Relaxed surfaces of Pb2Sc9N6S2 (P-3m1)

Miller indices refer to the conventional cell with roughly a = 3.3 Å, c = 30.0 Å. A slab's termination, or an adsorbate's site, needn't be the most stable one. Unless it was free, the lattice is the bulk crystal's, which may come from another functional.

A (0001) slab (6 N, 2 Pb, 2 S and 9 Sc atoms), relaxed in r2SCAN:
19
Lattice="3.2947 0 0 -1.6473 2.8533 0 0 0 41.8465" pbc="T T F"
Pb 0 0 7.293
Sc 0 1.902 9.998
N 1.647 0.951 11.135
Sc 0 0 12.452
N 0 1.902 13.784
Sc 1.647 0.951 14.909
S 0 0 16.691
Sc 1.647 0.951 18.472
N 0 1.902 19.597
Sc 0 0 20.923
N 1.647 0.951 22.25
Sc 0 1.902 23.374
S 0 0 25.156
Sc 0 1.902 26.937
N 1.647 0.951 28.062
Sc 0 0 29.394
N 0 1.902 30.712
Sc 1.647 0.951 31.848
Pb 0 0 34.554

A (10-10) slab (24 N, 8 Pb, 8 S and 36 Sc atoms), relaxed in r2SCAN with the first 38 atoms held:
76
Lattice="3.2947 0 0 0 30.146 0 0 0 29.1664" pbc="T T F"
N 1.647 5.29 12.205
Sc 1.647 9.057 12.205
Sc 1.647 12.623 12.205
N 1.647 16.399 12.205
N 1.647 22.203 12.205
Sc 1.647 25.981 12.205
Pb 0 1.6 13.157
Sc 0 6.604 13.157
S 0 10.842 13.157
Sc 0 15.073 13.157
S 0 19.304 13.157
Sc 0 23.542 13.157
Pb 0 28.546 13.157
Sc 1.647 4.165 14.108
N 1.647 7.943 14.108
N 1.647 13.747 14.108
Sc 1.647 17.523 14.108
Sc 1.647 21.089 14.108
N 1.647 24.856 14.108
N 0 5.29 15.059
Sc 0 9.057 15.059
Sc 0 12.623 15.059
N 0 16.399 15.059
N 0 22.203 15.059
Sc 0 25.981 15.059
Pb 1.647 1.6 16.01
Sc 1.647 6.604 16.01
S 1.647 10.842 16.01
Sc 1.647 15.073 16.01
S 1.647 19.304 16.01
Sc 1.647 23.542 16.01
Pb 1.647 28.546 16.01
Sc 0 4.165 16.961
N 0 7.943 16.961
N 0 13.747 16.961
Sc 0 17.523 16.961
Sc 0 21.089 16.961
N 0 24.856 16.961
Pb 0 2.163 6.924
S 0 19.298 7.297
Sc 1.647 4.447 8.501
Sc 1.647 17.6 8.484
Sc 1.647 21.007 8.483
N 0 16.48 9.399
N 0 22.116 9.4
N 0 5.423 9.466
Pb 1.647 1.624 9.841
S 1.647 19.302 10.308
Sc 1.647 6.643 10.515
Sc 1.647 15.117 10.463
Sc 1.647 23.493 10.469
Sc 0 4.127 11.23
N 0 13.784 11.315
Sc 0 17.551 11.295
Sc 0 21.059 11.296
N 0 24.815 11.332
N 0 7.938 11.357
N 1.647 5.331 17.835
N 1.647 22.208 17.81
Sc 1.647 9.087 17.871
Sc 1.647 12.595 17.871
N 1.647 16.362 17.852
Sc 1.647 26.019 17.937
Sc 0 6.653 18.698
Sc 0 15.029 18.703
Sc 0 23.503 18.651
S 0 10.844 18.859
Pb 0 28.522 19.325
N 1.647 24.723 19.7
N 1.647 8.03 19.767
N 1.647 13.666 19.768
Sc 0 9.139 20.683
Sc 0 12.546 20.683
Sc 0 25.699 20.666
S 1.647 10.848 21.869
Pb 1.647 27.983 22.242

A (01-12) slab (24 N, 8 Pb, 8 S and 36 Sc atoms), relaxed in r2SCAN with the first 44 atoms held:
76
Lattice="3.2947 0 0 0 30.6813 0 0 0 30.4914" pbc="T T F"
N 0 5.551 11.926
N 0 14.215 12.222
Sc 0 24.193 12.269
Sc 1.647 7.019 12.616
N 1.647 16.997 12.663
N 1.647 25.661 12.959
S 0 20.029 13.057
N 0 8.512 13.301
Sc 1.647 13.287 13.365
Pb 1.647 2.103 13.546
Sc 1.647 21.959 13.659
Sc 0 26.943 13.684
Sc 0 15.871 13.844
Sc 0 4.8 14.004
Sc 1.647 9.783 14.028
Pb 1.647 29.64 14.141
Sc 1.647 18.456 14.323
N 0 23.231 14.387
S 0 11.714 14.631
N 1.647 6.082 14.729
N 1.647 14.745 15.025
Sc 1.647 24.724 15.072
Sc 0 7.55 15.419
N 0 17.528 15.466
N 0 26.192 15.762
S 1.647 20.559 15.86
N 1.647 9.042 16.105
Sc 0 13.818 16.169
Pb 0 2.633 16.35
Sc 0 22.49 16.463
Sc 1.647 27.474 16.488
Sc 1.647 16.402 16.647
Sc 1.647 5.33 16.807
Sc 0 10.314 16.832
Pb 0 30.171 16.945
Sc 0 18.986 17.126
N 1.647 23.762 17.19
S 1.647 12.245 17.434
N 0 6.612 17.533
N 0 15.276 17.829
Sc 0 25.254 17.876
Sc 1.647 8.081 18.223
N 1.647 18.059 18.27
N 1.647 26.722 18.566
S 0 18.92 7.299
Sc 1.647 20.813 8.151
Sc 1.647 17.475 8.784
N 0 22.08 8.837
Sc 1.647 23.614 9.626
N 0 16.549 9.888
N 0 25.075 10.222
S 1.647 19.488 10.26
Pb 0 1.597 10.684
Sc 0 21.401 10.906
Sc 1.647 26.359 10.854
Pb 0 29.088 11.136
Sc 1.647 15.391 11.181
Sc 1.647 4.298 11.327
Sc 0 17.95 11.555
N 1.647 22.705 11.578
N 0 9.568 18.913
Sc 1.647 14.323 18.937
Sc 0 27.976 19.164
Sc 0 16.882 19.31
Pb 1.647 3.186 19.355
Sc 0 5.915 19.637
Sc 1.647 10.873 19.585
Pb 1.647 30.677 19.807
S 0 12.785 20.231
N 1.647 7.199 20.269
N 1.647 15.725 20.603
Sc 0 8.66 20.865
N 1.647 10.193 21.654
Sc 0 14.798 21.707
Sc 0 11.46 22.341
S 1.647 13.354 23.192

A (01-11) slab (24 N, 8 Pb, 8 S and 36 Sc atoms), relaxed in r2SCAN with the first 44 atoms held:
76
Lattice="3.2947 0 0 -1.6473 30.2807 0 0 0 29.9003" pbc="T T F"
N 0 14.044 11.761
N 1.647 22.553 11.911
Pb 1.647 1.861 11.959
N 0 8.266 12.308
Pb 0 28.957 12.26
N 1.647 16.774 12.458
Sc 0 4.505 12.664
Sc 0 23.975 12.732
Sc 1.647 13.015 12.814
Sc 1.647 9.465 13.15
S 0 19.756 13.131
N 1.647 5.714 13.505
Sc 0 15.544 13.53
N 1.647 25.373 13.555
S 0 11.331 13.929
Sc 1.647 21.623 13.91
Sc 1.647 18.072 14.246
Sc 0 7.112 14.328
Sc 0 26.583 14.396
N 1.647 14.313 14.602
Pb 0 2.13 14.799
N 0 22.822 14.752
N 1.647 8.535 15.149
Pb 1.647 29.226 15.101
N 0 17.043 15.299
Sc 1.647 4.774 15.505
Sc 1.647 24.244 15.572
Sc 0 13.284 15.654
Sc 0 9.734 15.99
S 1.647 20.025 15.972
N 0 5.983 16.345
Sc 1.647 15.812 16.37
N 0 25.642 16.395
S 1.647 11.6 16.769
Sc 0 21.891 16.75
Sc 0 18.341 17.086
Sc 1.647 7.381 17.168
Sc 1.647 26.851 17.236
N 0 14.582 17.442
Pb 1.647 2.399 17.64
N 1.647 23.09 17.592
Pb 0 29.495 17.941
N 0 8.803 17.989
N 1.647 17.312 18.139
S 0 19.188 7.297
Sc 1.647 20.993 8.318
Sc 1.647 17.608 8.64
Pb 0 1.785 8.989
N 0 22.189 9.125
N 0 16.584 9.653
Sc 1.647 4.404 9.939
Sc 1.647 23.645 10.05
S 1.647 19.476 10.296
N 0 5.51 10.756
Sc 1.647 15.311 10.835
N 0 25.044 10.783
Sc 0 21.32 11.116
Sc 0 17.825 11.443
Sc 1.647 26.262 11.538
Sc 1.647 6.899 11.657
Sc 0 24.457 18.243
Sc 0 5.094 18.362
Sc 1.647 13.531 18.457
Sc 1.647 10.037 18.784
N 1.647 6.312 19.118
Sc 0 16.045 19.066
N 1.647 25.846 19.144
S 0 11.88 19.604
Sc 0 7.711 19.85
Sc 0 26.952 19.961
N 1.647 14.772 20.247
N 1.647 9.168 20.776
Pb 1.647 29.572 20.912
Sc 0 13.748 21.26
Sc 0 10.363 21.582
S 1.647 12.169 22.603
